Relaxed structures from a DFT study of these cases:
- a regular Si-Si bond with added O near the interface of SiO2 on Si(001) (model 3)
- a regular Si-Si bond near the interface of SiO2 on Si(001) (model 3)

They can include metastable forms and reference structures, such as a clean host or a free molecule. Learned potentials proposed many of the starting structures, and made any amorphous part.

A periodic cell (H6O70Si133, charge +1, net moment 1 μB), relaxed in r2SCAN:
209
Lattice="10.8886 0 0 0 10.8886 0 0.5359 0.1607 30.0152" pbc="T T T"
O 2.808 8.196 0.138
O 8.32 2.704 0.236
Si 4.398 4.107 0.598
Si 1.651 7.104 0.573
Si 3.933 9.317 0.595
Si 1.279 1.286 0.679
Si 7.247 1.559 0.742
Si 7.446 7.374 0.741
Si 9.135 9.097 0.717
Si 9.432 3.778 0.812
Si 2.818 5.413 1.829
Si 2.83 0.043 1.943
Si 5.576 8.211 1.925
Si 5.673 2.773 2.036
Si 8.317 5.523 1.956
Si 0.087 8.212 1.954
Si 8.301 10.844 2.082
Si 0.051 2.621 2.157
Si 4.216 6.769 3.238
Si 4.225 1.391 3.305
Si 1.487 4.095 3.302
Si 1.458 9.577 3.317
Si 6.977 4.167 3.376
Si 9.711 6.796 3.36
Si 6.839 9.569 3.39
Si 9.63 1.275 3.493
Si 2.852 8.163 4.625
Si 2.856 2.746 4.681
Si 8.291 2.747 4.75
Si 0.162 5.441 4.726
Si 5.556 5.479 4.71
Si 8.279 8.174 4.685
Si 5.53 0.05 4.752
Si 0.148 10.854 4.801
Si 1.518 6.827 6.05
Si 4.174 9.528 6.048
Si 1.502 1.385 6.076
Si 6.914 1.4 6.094
Si 4.208 4.106 6.059
Si 9.679 4.086 6.086
Si 6.927 6.83 6.069
Si 9.636 9.507 6.092
Si 5.562 2.762 7.449
Si 2.862 5.472 7.44
Si 8.295 5.451 7.429
Si 5.557 8.195 7.433
Si 11.02 8.156 7.434
Si 2.839 10.895 7.437
Si 8.294 10.913 7.441
Si 0.139 2.729 7.462
Si 4.2 1.388 8.774
Si 9.65 1.378 8.824
Si 1.505 4.101 8.795
Si 6.938 4.106 8.809
Si 4.216 6.832 8.816
Si 9.664 6.797 8.788
Si 1.471 9.537 8.794
Si 6.925 9.557 8.786
Si 5.571 0.057 10.131
Si 8.283 8.161 10.125
Si 8.287 2.749 10.202
Si 2.871 2.75 10.164
Si 11.023 5.441 10.16
Si 5.588 5.467 10.182
Si 2.836 8.198 10.179
Si 11.012 10.891 10.179
Si 1.511 1.382 11.502
Si 6.875 1.409 11.548
Si 4.236 4.104 11.545
Si 1.49 6.788 11.524
Si 6.956 6.822 11.541
Si 9.618 9.509 11.491
Si 4.228 9.6 11.484
Si 9.668 4.114 11.553
Si 10.956 8.119 12.847
Si 5.567 8.224 12.829
Si 8.205 10.844 12.822
Si 2.919 0.086 12.88
Si 11.045 2.726 12.869
Si 2.89 5.463 12.909
Si 5.566 2.791 12.996
Si 8.317 5.478 12.952
Si 1.544 9.47 14.017
Si 9.576 1.329 14.073
Si 1.538 4.074 14.248
Si 4.264 6.895 14.226
Si 6.865 9.531 14.27
Si 4.196 1.449 14.392
Si 6.963 4.16 14.371
Si 9.646 6.834 14.367
Si 11.093 10.87 15.238
Si 2.788 8.197 15.522
Si 8.365 2.659 15.575
Si 11.061 5.399 15.613
Si 5.72 5.736 15.682
Si 8.183 8.181 15.691
Si 5.546 10.902 15.676
Si 3.02 3.004 15.793
O 1.142 1.115 15.93
O 10.594 10.022 16.529
Si 10.083 3.653 16.824
Si 4.139 4.679 16.921
Si 1.701 6.626 16.906
Si 3.982 9.627 16.903
Si 7.201 1.141 16.95
Si 0.83 2.045 17.242
Si 9.183 9.604 17.184
O 2.337 2.666 17.31
Si 6.871 7.071 17.284
O 2.939 5.687 17.451
O 8.262 10.907 17.518
H 3.073 10.565 17.622
O 6.602 1.999 18.197
H 9.661 4.007 18.187
O 4.921 4.071 18.213
O 0.913 7.318 18.157
Si 5.34 8.496 18.4
O 0.344 1.163 18.507
O 9.576 8.833 18.561
Si 6.208 3.396 18.911
O 7.489 4.397 18.926
O 9.554 6.255 19.037
Si 10.495 7.583 19.072
Si 7.949 5.946 19.163
O 5.953 9.775 19.248
O 4.717 7.476 19.531
Si 10.922 1.14 20.097
O 9.328 1.066 20.445
O 5.779 3.085 20.417
O 11.017 8.003 20.544
O 0.643 2.506 20.678
O 7.652 6.294 20.73
Si 5.639 10.339 20.744
O 0.698 10.664 20.692
O 4.659 0.729 20.797
O 3.212 2.872 21.071
Si 4.514 7.613 21.142
Si 4.683 2.276 21.279
O 1.551 4.894 21.394
Si 10.942 9.365 21.428
O 7.044 10.802 21.367
O 2.986 7.208 21.474
Si 8.598 0.195 21.618
Si 1.73 3.274 21.586
O 4.898 9.138 21.552
O 9.375 9.668 21.719
O 5.456 6.615 21.986
Si 6.958 6.066 22.183
Si 2.288 6.009 22.308
O 6.961 4.505 22.634
O 5.2 2.458 22.805
O 0.827 9.129 22.82
O 8.725 0.985 23.016
O 1.436 2.788 23.096
O 3.443 5.191 23.097
O 1.314 6.627 23.434
O 7.653 6.929 23.365
Si 6.19 3.459 23.614
H 1.898 3.204 23.83
Si 0.648 7.999 23.962
O 9.986 7.703 24.201
Si 8.095 1.191 24.481
O 7.203 2.542 24.475
Si 3.904 5.098 24.632
O 5.322 4.338 24.663
Si 8.558 7.182 24.681
O 7.205 10.77 24.891
O 2.734 4.198 25.313
O 4.036 6.562 25.294
O 1.3 8.508 25.336
O 9.33 1.406 25.505
O 8.709 5.778 25.496
O 7.953 8.329 25.664
O 5.438 8.816 25.697
H 2.769 10.532 25.767
Si 6.889 9.531 25.893
O 0.755 2.676 26.158
Si 4.541 7.645 26.389
Si 2.121 9.387 26.413
Si 10.152 2.214 26.627
Si 2.034 3.549 26.609
O 9.347 3.583 26.981
Si 8.964 5.163 26.969
O 3.254 8.386 27.043
O 3.119 2.591 27.326
O 5.294 4.134 27.406
O 6.936 10.162 27.398
O 5.4 6.816 27.501
O 1.643 4.759 27.601
O 1.111 9.948 27.557
O 5.384 1.431 27.72
O 10.184 6.008 27.662
O 7.607 5.347 27.826
O 10.347 1.175 27.867
Si 4.572 2.8 27.992
Si 6.021 5.433 28.072
Si 6.161 0.212 28.459
Si 0.575 5.522 28.532
Si 11.023 10.754 28.555
O 9.911 9.727 29.161
O 1.364 6.732 29.267
H 7.693 7.295 29.325
O 5.104 10.177 29.276
O 7.218 0.906 29.466
O 4.416 3.092 29.586
O 10.904 4.46 29.609
H 2.328 2.383 29.692
O 5.754 5.354 29.683
O 0.936 0.326 29.885

A periodic cell (H6O70Si133, charge +1, net moment 1 μB), relaxed in r2SCAN:
209
Lattice="10.8886 0 0 0 10.8886 0 0.5359 0.1607 30.0152" pbc="T T T"
O 2.817 8.209 0.133
O 8.323 2.719 0.235
Si 4.416 4.109 0.627
Si 1.66 7.121 0.588
Si 3.94 9.329 0.599
Si 1.292 1.311 0.703
Si 7.457 7.391 0.749
Si 9.15 9.107 0.729
Si 7.26 1.573 0.767
Si 9.431 3.792 0.822
Si 2.822 5.42 1.818
Si 2.84 0.051 1.943
Si 5.581 8.223 1.919
Si 8.322 5.534 1.954
Si 0.099 8.222 1.957
Si 5.688 2.78 2.052
Si 8.312 10.854 2.081
Si 0.048 2.638 2.161
Si 4.223 6.773 3.233
Si 4.233 1.396 3.308
Si 1.493 4.105 3.299
Si 1.464 9.586 3.323
Si 6.989 4.179 3.387
Si 9.719 6.803 3.357
Si 6.845 9.578 3.385
Si 9.637 1.279 3.5
Si 2.855 8.165 4.607
Si 5.535 0.051 4.74
Si 8.296 2.748 4.739
Si 2.859 2.752 4.663
Si 0.165 5.446 4.713
Si 5.556 5.483 4.699
Si 8.283 8.179 4.664
Si 0.151 10.859 4.794
Si 4.207 4.107 6.049
Si 1.52 6.829 6.037
Si 4.177 9.527 6.032
Si 1.508 1.391 6.06
Si 6.914 1.403 6.085
Si 9.684 4.087 6.072
Si 6.932 6.836 6.051
Si 9.633 9.506 6.084
Si 0.143 2.727 7.431
Si 5.557 2.758 7.426
Si 2.857 5.47 7.416
Si 8.297 5.453 7.394
Si 5.561 8.196 7.402
Si 11.018 8.153 7.409
Si 2.838 10.895 7.404
Si 8.283 10.906 7.42
Si 4.191 1.382 8.751
Si 9.652 1.371 8.785
Si 1.499 4.094 8.775
Si 6.938 4.109 8.773
Si 4.221 6.831 8.781
Si 9.662 6.791 8.764
Si 1.474 9.535 8.763
Si 6.908 9.556 8.777
Si 2.861 2.739 10.133
Si 8.289 2.744 10.137
Si 11.017 5.431 10.129
Si 5.584 5.464 10.135
Si 8.274 8.15 10.089
Si 2.848 8.197 10.13
Si 5.537 10.938 10.115
Si 11.008 10.882 10.132
Si 9.62 9.495 11.444
Si 1.495 1.364 11.47
Si 6.873 1.417 11.479
Si 4.235 4.098 11.497
Si 9.653 4.095 11.511
Si 1.514 6.782 11.463
Si 6.941 6.815 11.506
Si 4.194 9.59 11.492
Si 8.196 10.853 12.733
Si 11.039 2.715 12.82
Si 10.976 8.095 12.771
Si 5.571 8.219 12.807
Si 5.575 2.79 12.926
Si 8.28 5.441 12.894
Si 2.907 5.468 12.853
Si 2.848 10.951 12.886
Si 9.534 1.344 14.018
Si 1.464 9.443 14.076
Si 1.539 4.078 14.166
Si 9.676 6.77 14.247
Si 4.268 6.891 14.205
Si 6.888 9.558 14.218
Si 4.219 1.427 14.297
Si 6.928 4.159 14.352
Si 10.715 10.619 15.197
Si 8.301 2.626 15.544
Si 2.78 8.166 15.516
Si 8.372 8.259 15.533
Si 3.019 2.961 15.64
Si 11.048 5.356 15.555
Si 5.525 10.885 15.638
Si 5.762 5.792 15.689
O 9.622 9.498 16.088
O 0.409 0.424 16.554
Si 10.055 3.591 16.741
O 2.23 2.23 16.911
Si 4.109 4.668 16.883
Si 1.661 6.593 16.859
Si 3.997 9.587 16.889
Si 7.106 1.153 16.958
Si 0.69 1.888 17.259
Si 7.053 7.201 17.262
O 2.863 5.616 17.414
H 3.1 10.516 17.631
O 8.075 10.881 17.638
Si 9.467 10.073 17.76
H 9.642 3.953 18.108
O 0.872 7.315 18.102
O 6.508 2.036 18.18
O 4.816 4.058 18.21
Si 5.407 8.517 18.392
O 9.434 8.649 18.538
O 0.473 1.563 18.808
Si 6.121 3.423 18.911
O 7.398 4.43 18.888
O 9.598 6.134 19.069
Si 10.485 7.49 19.078
Si 7.967 5.935 19.159
O 5.934 9.811 19.263
O 4.8 7.45 19.494
Si 10.905 1.198 20.301
O 5.701 3.119 20.418
O 9.284 1.022 20.474
O 11.028 7.983 20.512
O 7.684 6.297 20.721
O 0.662 10.638 20.685
O 4.657 0.738 20.837
Si 5.607 10.332 20.773
O 3.145 2.814 21.124
Si 4.53 7.575 21.105
O 0.509 2.429 21.183
Si 4.648 2.285 21.316
O 3.012 7.108 21.407
Si 10.929 9.329 21.424
O 7.014 10.746 21.428
O 4.833 9.117 21.522
O 1.53 4.834 21.575
Si 8.572 0.134 21.657
O 9.351 9.602 21.691
Si 1.743 3.228 21.838
O 5.496 6.626 21.972
Si 6.994 6.073 22.183
Si 2.342 5.987 22.371
O 6.987 4.51 22.619
O 5.205 2.489 22.822
O 0.821 9.114 22.807
O 8.766 0.91 23.046
O 3.524 5.198 23.146
O 1.68 2.772 23.373
O 7.694 6.936 23.358
O 1.428 6.677 23.499
Si 6.229 3.47 23.619
Si 0.685 8.019 23.994
H 2.159 3.261 24.052
O 10.032 7.663 24.212
O 7.259 2.54 24.439
Si 8.142 1.187 24.507
O 5.397 4.35 24.693
Si 3.983 5.119 24.687
Si 8.587 7.18 24.691
O 7.235 10.79 24.936
O 4.114 6.592 25.313
O 1.311 8.595 25.345
O 2.811 4.239 25.389
O 9.389 1.43 25.501
O 8.707 5.776 25.503
O 7.992 8.345 25.656
O 5.476 8.839 25.743
H 2.83 10.568 25.815
Si 6.931 9.542 25.934
O 0.787 2.726 26.21
Si 4.578 7.669 26.432
Si 2.156 9.429 26.446
Si 10.185 2.236 26.65
Si 2.078 3.576 26.671
O 9.345 3.587 26.986
Si 8.98 5.17 26.981
O 3.269 8.393 27.053
O 3.155 2.594 27.358
O 5.319 4.149 27.427
O 6.988 10.165 27.436
O 5.424 6.833 27.545
O 10.22 6.01 27.638
O 1.146 9.981 27.584
O 5.428 1.439 27.715
O 1.697 4.788 27.657
O 7.632 5.367 27.845
O 10.363 1.187 27.877
Si 4.614 2.803 28.015
Si 6.046 5.444 28.108
Si 6.186 0.219 28.48
Si 0.59 5.543 28.554
Si 11.04 10.773 28.58
O 9.933 9.738 29.169
O 1.351 6.768 29.284
H 7.711 7.315 29.33
O 5.109 10.187 29.271
O 7.227 0.915 29.493
O 4.462 3.083 29.605
O 10.898 4.476 29.609
H 2.348 2.407 29.718
O 5.782 5.355 29.713
O 0.944 0.355 29.906

A periodic cell (H6O70Si133, charge +1, net moment 1 μB), relaxed in r2SCAN:
209
Lattice="10.8886 0 0 0 10.8886 0 0.5359 0.1607 30.0152" pbc="T T T"
O 2.803 8.199 0.138
O 8.314 2.711 0.234
Si 4.395 4.094 0.646
Si 1.646 7.111 0.588
Si 3.924 9.321 0.605
Si 1.283 1.301 0.715
Si 7.444 7.385 0.745
Si 9.136 9.098 0.729
Si 7.25 1.569 0.771
Si 9.425 3.787 0.81
Si 2.806 5.413 1.826
Si 8.313 5.526 1.943
Si 5.57 8.216 1.916
Si 2.833 0.043 1.95
Si 0.085 8.213 1.955
Si 5.678 2.768 2.059
Si 8.303 10.847 2.081
Si 0.041 2.642 2.158
Si 4.214 6.767 3.23
Si 4.226 1.383 3.314
Si 1.481 4.1 3.305
Si 1.455 9.577 3.321
Si 6.984 4.173 3.382
Si 9.707 6.791 3.352
Si 6.834 9.569 3.382
Si 9.632 1.277 3.491
Si 2.848 8.157 4.604
Si 5.528 0.039 4.743
Si 2.848 2.741 4.661
Si 8.291 2.743 4.733
Si 0.152 5.439 4.715
Si 5.55 5.476 4.691
Si 8.27 8.168 4.656
Si 0.146 10.858 4.784
Si 4.2 4.098 6.034
Si 1.512 6.822 6.031
Si 6.921 6.827 6.049
Si 4.169 9.516 6.034
Si 1.501 1.382 6.063
Si 6.911 1.395 6.077
Si 9.674 4.078 6.074
Si 9.626 9.501 6.059
Si 0.134 2.718 7.433
Si 5.549 2.751 7.409
Si 8.285 5.445 7.393
Si 2.852 5.456 7.401
Si 5.552 8.183 7.404
Si 11.008 8.158 7.387
Si 2.833 10.885 7.407
Si 8.286 10.894 7.4
Si 4.194 1.376 8.743
Si 9.654 6.805 8.739
Si 9.649 1.347 8.779
Si 1.496 4.09 8.768
Si 6.924 4.093 8.764
Si 4.206 6.811 8.775
Si 1.46 9.523 8.758
Si 6.916 9.549 8.758
Si 2.859 2.728 10.124
Si 8.272 2.713 10.114
Si 5.572 5.448 10.129
Si 11.014 5.458 10.093
Si 2.823 8.172 10.118
Si 8.276 8.153 10.083
Si 5.557 10.931 10.093
Si 11.007 10.869 10.14
Si 9.642 4.105 11.42
Si 4.2 9.569 11.425
Si 1.507 1.351 11.472
Si 6.879 1.391 11.495
Si 4.223 4.084 11.497
Si 1.483 6.784 11.486
Si 6.934 6.811 11.481
Si 9.619 9.487 11.463
Si 11.028 2.768 12.739
Si 8.273 5.404 12.826
Si 10.937 8.083 12.825
Si 5.545 8.208 12.766
Si 8.203 10.827 12.774
Si 5.554 2.76 12.924
Si 2.881 5.445 12.854
Si 2.892 10.904 12.851
Si 9.547 1.424 13.953
Si 1.511 9.418 14.068
Si 1.523 4.041 14.173
Si 9.618 6.686 14.235
Si 4.249 6.877 14.171
Si 6.853 9.506 14.204
Si 4.229 1.375 14.31
Si 6.912 4.159 14.298
Si 0.346 0.267 14.972
Si 8.315 2.682 15.497
Si 8.249 8.116 15.504
Si 2.814 8.155 15.527
Si 11.056 5.346 15.565
Si 5.674 5.712 15.648
Si 2.924 2.819 15.658
Si 5.583 10.875 15.671
O 9.433 9.189 16.016
O 10.89 0.225 16.73
Si 10.028 3.613 16.776
Si 7.218 1.192 16.939
O 2.07 1.989 16.856
Si 4.066 4.54 16.865
Si 1.696 6.57 16.867
Si 3.99 9.621 16.893
Si 6.899 7.154 17.225
Si 0.537 1.815 17.33
Si 9.613 10.11 17.309
O 2.859 5.534 17.401
O 8.363 0.175 17.594
H 3.049 10.551 17.579
H 9.635 4.001 18.145
O 0.994 7.301 18.149
O 6.655 2.07 18.185
O 4.884 4.017 18.168
Si 5.359 8.534 18.397
O 10.025 9.184 18.544
O 0.385 1.398 18.852
Si 6.215 3.458 18.893
O 7.462 4.511 18.884
O 9.51 6.535 18.932
Si 7.937 6.068 19.131
Si 10.616 7.722 19.051
O 5.99 9.794 19.264
O 4.733 7.492 19.509
Si 10.9 1.204 20.404
O 5.776 3.159 20.397
O 9.292 1.044 20.585
O 11.109 8.036 20.554
O 7.716 6.336 20.726
O 4.712 0.781 20.772
Si 5.636 10.351 20.759
O 0.699 10.701 20.88
O 0.553 2.522 21.109
O 3.199 2.864 21.063
Si 4.517 7.623 21.125
Si 4.7 2.324 21.27
O 3.008 7.172 21.479
O 4.825 9.169 21.52
Si 10.957 9.344 21.515
O 7.026 10.737 21.463
O 1.576 4.873 21.58
O 9.363 9.575 21.725
Si 8.581 10.994 21.718
Si 1.803 3.267 21.799
O 5.508 6.668 21.952
Si 7.001 6.106 22.177
Si 2.363 6.015 22.412
O 6.989 4.544 22.619
O 5.227 2.512 22.789
O 0.815 9.094 22.909
O 8.784 0.844 23.123
O 3.558 5.219 23.159
O 1.745 2.748 23.314
O 7.682 6.96 23.37
Si 6.242 3.485 23.608
O 1.439 6.651 23.563
H 2.206 3.215 24.02
Si 0.676 7.978 24.07
O 10.027 7.603 24.258
O 7.274 2.55 24.418
Si 8.118 1.178 24.55
O 5.407 4.337 24.704
Si 3.991 5.104 24.706
Si 8.56 7.176 24.716
O 7.173 10.809 24.973
O 2.813 4.203 25.372
O 4.103 6.563 25.364
O 1.275 8.535 25.44
O 8.637 5.772 25.535
O 9.347 1.411 25.567
O 7.986 8.366 25.662
O 5.461 8.819 25.758
H 2.812 10.521 25.807
Si 6.905 9.541 25.954
O 0.772 2.711 26.195
Si 4.574 7.653 26.468
Si 2.15 9.404 26.489
Si 10.177 2.232 26.678
Si 2.06 3.565 26.657
O 9.348 3.591 27.003
Si 8.956 5.166 27.004
O 3.273 8.381 27.098
O 3.131 2.593 27.369
O 5.293 4.15 27.445
O 6.964 10.152 27.459
O 1.668 4.793 27.619
O 10.196 6.021 27.643
O 5.434 6.83 27.576
O 1.167 9.995 27.629
O 5.407 1.439 27.723
O 10.382 1.2 27.915
O 7.62 5.335 27.891
Si 4.59 2.799 28.027
Si 6.035 5.431 28.137
Si 6.163 0.219 28.492
Si 0.575 5.541 28.541
Si 11.036 10.772 28.612
O 9.918 9.73 29.168
O 1.346 6.754 29.278
H 7.696 7.314 29.327
O 5.081 10.191 29.279
O 7.208 0.914 29.499
O 4.436 3.075 29.619
O 10.89 4.463 29.592
H 2.324 2.367 29.696
O 5.763 5.343 29.739
O 0.911 0.332 29.962

A periodic cell (H6O70Si133, charge +2), relaxed in r2SCAN:
209
Lattice="10.8886 0 0 0 10.8886 0 0.5359 0.1607 30.0152" pbc="T T T"
O 2.808 8.201 0.14
O 8.32 2.712 0.236
Si 4.399 4.099 0.639
Si 1.651 7.113 0.586
Si 3.93 9.322 0.601
Si 1.283 1.301 0.714
Si 7.446 7.383 0.744
Si 9.136 9.098 0.726
Si 7.254 1.57 0.767
Si 9.431 3.787 0.813
Si 2.809 5.415 1.824
Si 2.834 0.043 1.948
Si 8.315 5.526 1.944
Si 5.572 8.215 1.916
Si 0.087 8.214 1.953
Si 5.68 2.771 2.054
Si 8.305 10.846 2.079
Si 0.044 2.64 2.163
Si 4.215 6.766 3.231
Si 4.227 1.386 3.309
Si 1.485 4.101 3.303
Si 1.455 9.577 3.32
Si 6.984 4.172 3.381
Si 9.709 6.792 3.35
Si 6.836 9.569 3.38
Si 9.633 1.272 3.493
Si 2.847 8.156 4.602
Si 5.527 0.039 4.738
Si 2.852 2.742 4.659
Si 8.29 2.74 4.731
Si 0.154 5.439 4.712
Si 5.549 5.474 4.692
Si 8.271 8.168 4.655
Si 0.143 10.852 4.79
Si 4.2 4.096 6.04
Si 1.511 6.82 6.031
Si 6.922 6.827 6.046
Si 4.168 9.516 6.029
Si 1.501 1.383 6.057
Si 6.909 1.393 6.075
Si 9.675 4.077 6.068
Si 9.622 9.495 6.069
Si 0.135 2.718 7.428
Si 5.55 2.746 7.413
Si 8.286 5.442 7.388
Si 2.849 5.457 7.405
Si 11.005 8.145 7.395
Si 5.551 8.184 7.398
Si 2.83 10.884 7.399
Si 8.277 10.892 7.407
Si 4.188 1.37 8.741
Si 1.459 9.522 8.75
Si 9.647 1.35 8.773
Si 1.493 4.087 8.77
Si 6.927 4.095 8.762
Si 4.208 6.814 8.772
Si 9.653 6.785 8.751
Si 6.903 9.546 8.766
Si 2.858 2.727 10.12
Si 8.279 2.72 10.114
Si 5.573 5.448 10.125
Si 11.007 5.431 10.118
Si 8.268 8.141 10.078
Si 2.824 8.178 10.111
Si 5.531 10.922 10.105
Si 11.004 10.867 10.129
Si 9.613 9.483 11.444
Si 1.501 1.347 11.461
Si 6.866 1.404 11.47
Si 4.222 4.085 11.489
Si 9.643 4.075 11.472
Si 1.496 6.778 11.469
Si 6.932 6.805 11.484
Si 4.171 9.568 11.459
Si 8.184 10.834 12.733
Si 11.05 2.723 12.785
Si 8.271 5.409 12.849
Si 2.89 5.452 12.847
Si 10.955 8.089 12.797
Si 5.535 8.196 12.769
Si 5.567 2.775 12.911
Si 2.863 10.935 12.876
Si 9.536 1.377 13.981
Si 1.507 9.42 14.096
Si 1.532 4.061 14.168
Si 9.654 6.699 14.23
Si 4.257 6.866 14.185
Si 6.832 9.532 14.182
Si 4.246 1.394 14.292
Si 6.915 4.156 14.317
Si 10.656 10.561 15.065
Si 8.244 8.136 15.442
Si 8.294 2.649 15.516
Si 2.806 8.13 15.537
Si 2.938 2.83 15.62
Si 11.051 5.336 15.581
Si 5.698 5.723 15.674
Si 5.55 10.87 15.672
O 9.499 9.415 15.889
O 1.998 1.875 16.65
O 10.82 0.208 16.757
Si 10.01 3.599 16.779
Si 4.067 4.54 16.893
Si 1.693 6.553 16.881
Si 3.973 9.603 16.901
Si 7.155 1.19 16.959
Si 0.529 1.802 17.292
Si 6.957 7.198 17.252
O 2.851 5.521 17.419
Si 9.552 10.139 17.408
O 8.268 0.134 17.648
H 3.036 10.529 17.595
O 6.616 2.073 18.201
O 4.856 4.012 18.206
H 9.625 3.961 18.157
O 0.997 7.301 18.156
Si 5.371 8.555 18.407
O 9.919 9.058 18.487
O 0.442 1.387 18.819
Si 6.196 3.462 18.922
O 7.44 4.516 18.867
O 9.549 6.442 18.964
Si 10.615 7.656 19.075
Si 7.957 6.047 19.157
O 5.967 9.839 19.248
O 4.781 7.493 19.512
Si 10.937 1.218 20.382
O 5.789 3.165 20.43
O 9.326 1.055 20.542
O 11.099 8.056 20.549
O 7.728 6.325 20.738
O 4.706 0.795 20.798
Si 5.641 10.376 20.763
O 0.721 10.705 20.849
O 0.58 2.546 21.064
O 3.214 2.889 21.079
Si 4.545 7.628 21.133
Si 4.705 2.336 21.306
O 7.049 10.77 21.419
O 3.031 7.185 21.466
O 4.859 9.174 21.518
Si 10.968 9.366 21.519
O 1.585 4.903 21.561
Si 8.598 0.146 21.699
O 9.377 9.613 21.719
Si 1.808 3.298 21.794
O 5.527 6.668 21.961
Si 7.016 6.103 22.201
Si 2.377 6.034 22.407
O 7.002 4.542 22.637
O 5.234 2.517 22.819
O 0.831 9.115 22.903
O 8.78 0.907 23.091
O 3.562 5.228 23.157
O 1.711 2.779 23.304
O 7.704 6.968 23.375
O 1.451 6.677 23.548
Si 6.25 3.494 23.638
H 2.167 3.234 24.023
Si 0.692 7.999 24.072
O 10.042 7.625 24.254
Si 8.132 1.188 24.544
O 7.275 2.557 24.451
O 5.411 4.361 24.713
Si 3.988 5.117 24.709
Si 8.583 7.183 24.726
O 7.206 10.799 24.946
O 2.811 4.209 25.365
O 4.093 6.579 25.361
O 1.299 8.556 25.435
O 9.371 1.408 25.549
O 8.664 5.774 25.531
O 8.003 8.367 25.672
O 5.478 8.821 25.743
H 2.82 10.549 25.82
Si 6.92 9.546 25.945
O 0.781 2.712 26.19
Si 4.584 7.664 26.462
Si 2.166 9.423 26.495
Si 10.187 2.232 26.671
Si 2.066 3.568 26.656
O 9.353 3.587 26.998
Si 8.966 5.163 27.003
O 3.292 8.403 27.098
O 3.137 2.595 27.364
O 5.296 4.154 27.443
O 6.97 10.167 27.445
O 1.675 4.793 27.622
O 5.443 6.835 27.566
O 1.175 9.996 27.637
O 5.412 1.443 27.724
O 10.201 6.016 27.65
O 10.384 1.198 27.908
O 7.625 5.335 27.882
Si 4.594 2.803 28.025
Si 6.04 5.436 28.13
Si 6.169 0.223 28.487
Si 0.583 5.54 28.545
Si 11.038 10.773 28.611
O 9.919 9.73 29.167
O 1.353 6.756 29.279
H 7.696 7.31 29.326
O 5.094 10.19 29.279
O 7.215 0.914 29.497
O 4.437 3.079 29.617
O 10.903 4.465 29.602
H 2.327 2.369 29.697
O 5.768 5.349 29.734
O 0.904 0.337 29.965
